Relaxed structures: amorphous Zn51W20Si19Ge10 oxide

A learned potential made each cell by melting and quenching, and DFT then relaxed it at 0 K.

A cell of the glass, with its volume free (Ge4O62Si7W7Zn19), relaxed in r2SCAN+rVV10:
99
Lattice="10.8995 0 0 0 10.8995 0 0 0 10.8995" pbc="T T T"
Zn 6.249 5.507 0.279
Zn 1.581 9.209 0.328
Si 8.988 4.475 0.41
O 8.026 3.166 0.544
O 4.916 4.228 0.742
O 3.354 8.613 0.718
O 7.175 0.662 0.853
W 0.465 1.473 1.041
O 5.501 7.163 1.016
O 2.247 4.556 1.143
O 0.575 10.613 1.403
O 9.204 9.137 1.504
W 3.656 3.176 1.663
O 2.021 2.044 1.788
O 4.565 1.663 1.867
O 9.296 5.022 1.932
O 0.854 7.8 1.965
O 10.302 2.357 2.18
Zn 1.978 6.058 2.326
Zn 6.393 1.272 2.444
Ge 5.118 7.298 2.731
W 10.372 8.65 2.734
Zn 8.142 6.193 2.881
O 4.9 9.025 2.988
Zn 10.374 3.911 3.298
O 3.6 6.586 3.278
O 3.888 3.751 3.351
O 6.438 6.436 3.41
O 6.316 2.937 3.587
O 9.458 7.424 3.595
O 0.739 5.315 3.734
O 2.627 10.319 3.703
O 10.872 9.982 3.925
O 7.463 0.595 4.022
Si 4.034 9.659 4.206
Si 1.305 10.789 4.516
O 0.993 1.427 4.723
Zn 7.915 2.317 4.749
O 5.001 10.847 4.806
O 7.184 8.881 4.904
W 5.129 3.4 4.999
O 9.411 3.425 5.028
O 0.801 7.613 5.095
Si 0.771 5.97 5.22
Zn 3.744 6.446 5.24
O 5.349 5.081 5.422
O 3.793 8.554 5.373
W 6.776 10.441 5.441
O 3.612 2.939 5.824
O 2.118 5.534 6.011
O 6.37 2.535 6.125
O 10.332 5.588 6.06
O 1.435 10.169 6.068
O 8.204 0.383 6.441
Si 9.83 4.095 6.481
Ge 0.574 8.695 6.458
Zn 0.704 1.446 6.599
O 9.834 9.069 6.866
Zn 2.299 3.787 7.061
O 4.306 6.697 7.147
Zn 4.592 8.769 7.112
O 6.054 10.006 7.148
O 0.217 3.35 7.192
O 8.654 4.087 7.594
O 7.139 6.735 7.594
Ge 9.206 10.515 7.677
O 2.251 1.755 7.82
Zn 7.027 2.974 7.923
O 1.262 7.938 7.878
O 10.404 0.837 8.002
Ge 5.679 5.964 7.963
Zn 2.724 6.573 8.327
O 5.608 4.248 8.372
Zn 8.527 5.967 8.577
O 4.647 0.752 8.812
O 2.542 4.668 8.804
O 10.229 6.486 8.934
O 3.786 8.522 8.87
O 8.277 9.957 9.035
Zn 6.435 10.811 8.993
Zn 10.46 2.546 9.051
W 3.018 1.181 9.346
O 7.437 1.698 9.297
Si 0.4 7.558 9.304
Zn 4.187 4.183 9.71
O 5.121 6.431 9.669
O 2.378 10.594 10.019
O 1.629 6.849 10.122
O 0.002 8.926 10.061
O 1.04 1.97 10.259
O 10.314 4.07 10.444
Zn 1.25 4.874 10.359
W 4.633 8.225 10.447
O 5.844 9.475 10.364
O 3.493 2.516 10.508
O 8.028 5.565 10.549
Zn 9.318 9.942 10.648
O 9.586 1.107 10.798
Si 8.006 1.656 10.841

A cell of the glass, with its volume free (Ge3O63Si7W8Zn19), relaxed in r2SCAN+rVV10:
100
Lattice="11.0857 0 0 0 11.0857 0 0 0 11.0857" pbc="T T T"
O 6.15 1.872 0.023
Zn 8.035 2.217 0.044
Zn 0.632 7.596 0.202
O 2.955 6.13 0.426
O 1.327 2.627 0.508
O 10.69 6.078 0.791
O 5.717 5.869 1.165
Zn 9.727 9.086 1.216
W 9.477 4.901 1.323
O 5.722 9.597 1.331
O 10.434 1.217 1.437
Si 4.458 10.536 1.351
O 0.551 9.01 1.551
O 3.115 9.665 1.605
Zn 5.769 2.264 1.899
O 4.466 3.707 1.892
W 3.476 5.216 1.95
O 8.576 10.413 1.921
O 7.795 2.092 2.083
O 10.401 3.703 2.167
O 4.596 0.728 2.385
Zn 1.097 2.905 2.418
Si 1.73 9.61 2.445
Ge 9.081 0.922 2.51
O 8.072 5.212 2.468
O 1.966 4.669 2.681
O 9.498 7.701 2.696
Zn 6.978 9.694 2.689
O 1.503 0.03 3.021
Zn 6.23 6.413 3.035
O 4.159 6.342 3.125
O 7.165 7.982 3.696
O 1.899 8.602 3.72
O 9.542 0.871 4.173
O 1.186 2.229 4.22
Zn 4.734 0.252 4.266
Zn 8.071 4.28 4.322
W 9.03 7.636 4.415
O 6.519 10.749 4.376
O 9.973 3.73 4.615
O 6.2 5.294 4.681
Ge 1.61 0.485 4.758
O 8.702 6.049 5.058
O 10.792 7.782 5.075
Si 1.068 8.657 5.107
Zn 7.94 0.802 5.158
O 7.369 2.743 5.305
O 3.241 10.978 5.288
Zn 6.44 9.034 5.368
O 0.649 10.196 5.439
O 5.013 7.718 5.482
O 8.467 8.952 5.648
W 0.134 3.123 5.685
W 5.32 6.055 6.114
O 1.009 4.572 6.161
O 1.981 8.056 6.284
O 1.24 1.417 6.369
O 3.653 5.542 6.407
Zn 1.86 6.185 6.701
O 5.72 1.496 6.828
Si 6.673 2.868 6.761
Zn 3.372 9.452 6.804
O 5.68 4.11 6.988
O 7.866 0.16 7.135
O 10.222 2.69 7.09
O 5.566 9.837 7.087
Zn 9.123 9.623 7.351
Si 6.278 0.155 7.551
O 6.282 6.599 7.56
Ge 0.952 0.453 7.834
O 10.429 10.874 7.937
O 7.744 2.893 8.013
Zn 9.182 1.434 8.186
O 3.772 7.975 8.198
O 2.344 10.527 8.173
Zn 6.109 8.388 8.405
O 1.856 6.098 8.711
O 8.098 8.584 8.659
Zn 4.925 3.842 8.774
Zn 8.429 4.555 8.824
O 9.372 6.176 8.805
O 6.069 0.211 9.146
O 0.871 1.722 9.082
O 4.223 2.207 9.28
W 3.147 6.959 9.527
O 4.442 5.543 9.586
Si 8.921 7.502 9.586
O 6.653 4.651 9.769
Si 5.123 1.181 10.076
O 9.522 1.523 10.123
O 5.293 7.801 10.146
Zn 2.574 10.189 10.075
O 2.195 8.305 10.371
O 10.006 8.312 10.485
W 6.1 6.193 10.566
O 7.785 6.941 10.714
W 0.24 1.422 10.836
O 4.143 0.089 10.902
O 8.887 4.045 10.934
O 0.982 10.909 10.888

A cell of the glass, with its volume free (Ge4O62Si7W7Zn19), relaxed in r2SCAN+rVV10:
99
Lattice="10.853 0 0 0 10.853 0 0 0 10.853" pbc="T T T"
O 7.553 8.638 0.05
Si 10.771 9.857 0.18
W 6.931 1.557 0.271
O 4.275 4.258 0.461
Zn 3.395 5.944 0.475
Zn 10.545 2.038 0.589
O 1.44 3.244 0.621
O 3.746 9.013 0.555
Si 9.036 4.709 0.689
O 7.579 5.374 0.99
O 10.294 5.698 1.012
Zn 6.729 7.134 1.098
O 9.828 8.935 1.124
O 0.352 0.248 1.151
O 7.719 0.153 1.184
O 9.282 3.254 1.42
Zn 5.929 4.399 1.412
O 1.822 6.398 1.522
Zn 3.085 3.173 1.599
O 6.591 2.586 1.653
Ge 8.294 9.456 1.819
O 4.196 1.806 2.41
O 7.401 8.155 2.629
W 0.665 5.92 2.867
Zn 0.797 10.449 2.957
O 2.986 4.418 3.08
O 5.502 5.065 3.211
O 4.302 7.381 3.225
O 10.268 7.081 3.284
O 5.39 10.173 3.296
O 8.972 10.187 3.347
O 2.689 10.583 3.256
Zn 9.25 3.416 3.39
O 0.187 4.279 3.35
W 4.196 0.577 3.671
O 8.237 5.012 3.688
W 3.663 5.863 3.935
Zn 5.864 8.36 4.039
O 0.002 0.932 4.201
O 1.863 6.459 4.231
Zn 8.615 7.004 4.239
O 8.495 1.903 4.325
Si 6.744 5.154 4.293
Si 9.291 0.49 4.423
O 0.762 9.086 4.454
O 6.723 6.686 4.854
O 5.523 1.265 5.128
O 3.116 1.335 5.237
O 6.487 4.004 5.389
Zn 1.173 1.703 5.472
O 4.145 5.653 5.606
Zn 7.176 2.23 5.696
O 3.41 9.082 5.813
O 6.406 9.205 5.859
O 8.944 10.704 5.913
O 9.073 7.849 6.008
W 1.628 9.198 5.985
Ge 8.067 9.214 6.356
Ge 4.398 1.636 6.472
O 0.084 5.346 6.697
O 1.138 10.806 6.702
O 1.38 2.952 6.776
Zn 5.431 4.79 6.837
Zn 4.908 9.333 7.07
O 1.085 8.055 7.214
Zn 10.265 6.941 7.311
O 4.689 3.051 7.384
Si 0.432 4.021 7.49
O 4.556 0.305 7.604
O 7.671 1.807 7.586
O 9.819 3.254 7.767
O 7.358 4.613 7.753
O 8.045 9.476 8.15
O 4.804 5.541 8.533
Zn 0.858 0.302 8.56
Zn 8.711 0.399 8.598
W 8.161 3.349 8.614
O 6.888 7.15 8.706
O 4.456 8.239 8.73
O 1.134 4.305 8.988
Si 5.369 6.881 9.204
O 9.733 7.304 9.195
O 2.533 10.26 9.176
Zn 3.968 0.787 9.378
Zn 4.666 3.735 9.389
Ge 8.2 8.121 9.371
O 3.121 2.484 9.545
O 0.537 1.825 9.597
O 10.202 10.283 9.569
O 6.563 3.07 9.837
Si 1.62 3.007 9.866
O 9.037 4.37 9.949
O 2.364 6.874 9.863
W 2.913 8.641 9.971
O 8.547 1.676 10.072
Zn 0.378 6.781 10.533
O 5.471 0.721 10.556
O 1.094 8.766 10.736
O 5.194 6.801 10.822

A cell of the glass, with its volume free (Ge4O65Si7W8Zn19), relaxed in r2SCAN+rVV10:
103
Lattice="10.8533 0 0 0 10.8533 0 0 0 10.8533" pbc="T T T"
Zn 5.179 6.297 0.208
O 2.631 1.475 0.29
O 7.352 7.893 0.316
Si 3.787 9.032 0.31
O 5.696 0.623 0.457
O 7.746 2.59 0.496
Ge 6.189 3.486 0.51
O 3.312 5.55 0.451
O 6.679 5.158 0.587
Si 2.093 6.631 0.575
O 0.701 3.462 0.653
O 4.874 8.034 0.942
O 8.293 10.53 1.111
Zn 10.009 0.431 1.357
O 0.885 10.614 1.366
O 9.437 4.834 1.532
O 3.335 9.979 1.514
W 6.82 0.365 1.78
O 5.23 3.367 1.95
W 2.421 0.768 1.989
W 10.539 3.596 2.103
O 1.641 7.181 2.072
Zn 6.464 8.003 2.174
Zn 7.734 5.435 2.377
O 9.64 2.046 2.478
Zn 1.047 8.992 2.499
O 4.006 1.345 2.728
O 8.258 7.329 2.698
O 6.195 9.881 2.739
O 1.437 2.026 2.858
O 6.951 1.769 3.06
O 5.93 6.205 3.098
O 10.184 9.251 3.333
O 3.189 5.273 3.396
Ge 5.225 2.429 3.48
O 0.523 4.353 3.543
Zn 1.36 6.135 3.689
O 2.077 10.373 3.679
O 8.29 4.005 3.765
Si 9.214 8.012 3.778
W 4.642 5.65 4.268
O 10.159 6.826 4.44
O 5.32 3.896 4.461
O 4.22 7.551 4.599
W 8.443 2.473 4.677
Zn 1.187 2.805 4.75
O 5.15 1.343 4.938
O 7.934 0.528 5.008
O 8.37 8.75 4.953
O 10.139 2.199 5.126
Si 2.16 10.662 5.244
Zn 9.587 10.238 5.33
Ge 6.255 0.237 5.646
O 1.448 6.438 5.61
O 5.842 9.351 5.631
O 2.334 1.344 5.695
Si 4.409 8.565 5.828
O 0.714 10.214 5.93
O 3.269 9.732 5.985
O 4.24 5.451 6.099
O 7.704 2.923 6.192
W 10.519 6.368 6.324
O 1.783 3.607 6.431
O 9.499 4.924 6.419
O 6.471 6.589 6.437
Zn 7.518 8.169 6.522
Zn 2.39 5.359 6.994
O 9.655 7.757 6.961
O 6.258 0.553 7.337
O 4.256 7.845 7.288
Ge 2.289 2.255 7.458
O 9.677 10.552 7.452
Si 0.416 10.428 7.576
W 5.353 5.924 7.742
Zn 8.272 4.421 7.867
Zn 5.87 2.374 8.044
O 6.271 4.338 7.953
O 0.614 6.041 7.968
O 1.138 0.956 8.123
O 3.875 1.807 8.08
Zn 7.94 0.03 8.214
O 7.438 8.957 8.343
O 1.201 9.201 8.314
Zn 3.146 9.014 8.358
O 3.689 5.395 8.469
O 7.698 1.774 8.948
O 1.797 3.292 9.044
O 8.44 6.151 8.96
O 5.86 6.825 9.213
Zn 0.489 7.622 9.248
O 9.419 3.685 9.319
Zn 0.276 4.619 9.515
W 8.124 7.773 9.603
O 4.04 9.914 9.801
Zn 4.208 1.058 9.934
O 9.743 8.45 9.927
Si 8.74 2.372 10.012
Zn 3.352 4.085 9.959
Zn 0.952 1.844 10.103
O 5.066 3.035 10.067
O 9.957 1.374 10.438
O 0.798 6.174 10.578
O 2.561 8.027 10.631

A cell of the glass, with its volume free (Ge4O62Si7W7Zn19), relaxed in r2SCAN+rVV10:
99
Lattice="10.9652 0 0 0 10.9652 0 0 0 10.9652" pbc="T T T"
O 6.608 10.706 0.036
O 3.801 6.569 0.088
O 5.805 8.129 0.082
O 0.62 5.272 0.337
O 9.081 6.039 0.286
Zn 3.762 8.576 0.265
Zn 1.966 0.541 0.441
W 4.402 2.748 0.411
O 6.139 2.129 0.617
O 6.456 5.438 0.71
Zn 8.199 4.36 0.798
O 8.188 8.886 0.869
O 2.374 9.67 1.013
Zn 9.385 10.408 1.074
O 9.901 3.224 1.307
O 10.696 9.094 1.521
O 4.171 3.981 1.618
O 1.681 7.309 1.647
Zn 9.29 7.511 1.62
O 3.869 1.207 1.723
Zn 3.55 5.81 1.897
Si 0.853 5.898 1.88
Si 1.271 8.882 1.9
O 0.871 1.342 1.976
O 8.978 0.851 2.462
W 10.33 2.082 2.548
Zn 6.644 6.155 2.487
O 10.478 6.285 2.679
O 7.865 4.456 2.841
O 1.909 5.045 2.763
O 4.874 6.842 2.87
O 7.985 7.298 3.298
O 1.488 9.261 3.447
W 4.051 1.355 3.552
O 5.076 2.77 3.896
O 10.244 3.275 3.951
O 7.442 9.996 4.195
O 4.818 10.913 4.168
O 2.501 1.565 4.465
Si 4.622 7.13 4.471
Zn 8.506 0.612 4.624
W 8.24 4.254 4.607
Zn 10.462 6.837 4.581
O 3.593 8.344 4.735
Zn 2.1 5.389 4.761
W 7.794 8.389 4.791
Si 2.008 8.626 4.842
O 10.425 0.786 4.89
O 9.667 8.628 4.936
O 6.058 7.6 5.042
O 4.006 5.748 5.06
O 1.297 7.182 5.101
O 8.174 2.53 5.308
O 6.712 4.824 5.272
O 9.348 5.446 5.32
Zn 4.921 3.967 5.432
Zn 0.144 2.46 5.608
O 1.166 4.218 5.943
O 1.627 9.763 5.934
Zn 10.672 10.142 5.93
Zn 2.313 0.651 6.16
O 5.795 2.354 6.46
O 7.795 0.273 6.577
O 7.849 8.195 6.665
O 3.644 3.748 6.858
W 7.306 1.961 7.2
O 1.394 2.073 7.191
Si 2.049 3.595 7.182
O 3.675 0.254 7.413
O 4.962 8.626 7.534
O 7.927 3.65 7.776
Zn 8.365 9.771 7.789
O 9.437 1.805 7.941
Zn 6.518 7.554 7.911
O 10.266 10.23 7.95
W 3.731 9.662 8.272
Zn 4.113 4.795 8.44
O 2.234 8.708 8.403
O 2.059 4.403 8.611
O 6.69 1.334 8.821
O 5.575 6.125 8.849
Ge 9.31 3.328 9
O 10.063 4.92 9.077
Ge 10.416 0.771 9.153
O 7.454 8.846 9.195
Zn 0.486 9.032 9.177
O 10.804 2.474 9.776
O 10.838 7.409 9.796
O 4.718 3.728 9.927
O 4.149 10.042 9.959
O 0.739 10.848 9.987
Zn 1.352 3.582 10.187
O 8.141 2.994 10.346
Si 10.373 5.991 10.271
O 9.012 0.447 10.35
Ge 7.335 1.295 10.485
Ge 5.499 6.39 10.59
O 2.696 2.245 10.742
Si 7.054 9.175 10.733

A cell of the glass, with its volume free (Ge3O63Si7W8Zn19), relaxed in r2SCAN+rVV10:
100
Lattice="10.7175 0 0 0 10.7175 0 0 0 10.7175" pbc="T T T"
O 3.481 3.323 0.337
Zn 7.479 1.452 0.413
O 1.028 1.661 0.828
Zn 10.351 3.084 0.766
O 5.097 6.137 0.91
O 2.399 6.238 0.925
Zn 9.965 6.335 0.864
O 7.448 7.217 0.95
Zn 3.758 4.878 1.407
O 9.935 10.496 1.362
O 4.746 10.127 1.552
Si 6.436 6.259 1.79
O 9.832 4.536 1.924
O 7.185 4.821 1.914
O 1.626 9.56 1.903
O 7.52 0.69 2.129
O 10.7 7.485 2.117
W 1.024 0.577 2.408
Si 8.493 4.448 2.838
O 3.074 3.956 2.924
Zn 8.845 10.002 2.951
O 2.596 0.968 3.141
O 10.671 1.69 3.349
O 6.37 6.889 3.29
W 1.073 8.277 3.335
Zn 3.985 10.344 3.317
O 8.203 2.971 3.398
Si 7.323 1.564 3.494
O 2.075 6.46 3.516
O 5.775 1.848 3.734
O 0.121 9.968 3.695
O 8.601 5.668 3.952
O 2.831 8.805 3.963
O 8.275 8.489 4.118
W 2.616 4.926 4.328
Si 7.667 6.995 4.31
O 8.162 0.6 4.567
O 0.945 4.402 4.721
O 4.326 5.764 4.694
O 5.154 10.185 4.841
O 0.281 7.796 4.862
Zn 3.708 7.57 5.073
Zn 9.971 1.452 5.159
Zn 4.976 2.587 5.219
O 3.292 3.47 5.668
Zn 8.233 9.605 5.737
O 1.29 1.338 5.754
O 6.491 3.797 5.784
O 7.211 6.812 5.867
Zn 10.333 4.444 6.037
Zn 5.726 5.553 6.003
O 9.069 2.996 6.126
O 2.531 6.336 6.443
O 4.054 1.138 6.52
Zn 0.791 7.276 6.618
O 4.383 8.481 6.618
W 4.985 10.165 6.624
W 2.277 2.268 6.847
Si 7.645 3.36 6.818
O 9.642 0.361 6.862
O 6.754 10.135 7.039
O 10.275 5.939 7.243
O 9.213 8.565 7.197
O 1.141 3.577 7.269
O 1.372 9.094 7.253
Zn 8.464 6.737 7.515
Ge 10.482 9.713 7.592
O 4.719 5.188 7.65
O 6.957 2.214 7.766
Si 3.331 5.991 7.81
O 8.035 4.561 7.895
Zn 8.035 0.658 7.983
O 1.82 1.228 8.402
O 4.328 10.237 8.544
O 3.532 2.864 8.597
Zn 2.333 10.024 8.747
Zn 0.313 4.959 8.765
O 2.197 5.593 8.947
O 3.89 7.177 8.866
Zn 5.432 2.763 8.96
O 7.108 7.004 9.007
O 0.2 10.139 9.293
Zn 5.504 5.961 9.425
Ge 8.066 4.324 9.701
O 8.325 0.3 9.798
O 0.902 3.451 9.934
O 6.32 4.25 9.935
O 0.711 7.518 9.872
O 9.398 5.46 9.98
W 2.39 2.353 10.064
W 2.399 7.223 10.188
Si 7.392 8.011 10.237
O 8.937 8.471 10.218
O 5.697 1.163 10.275
O 6.197 9.125 10.268
O 3.113 8.904 10.449
O 8.641 2.875 10.499
Ge 9.618 10.066 10.458
W 4.745 10.333 10.516
O 3.13 0.698 10.563
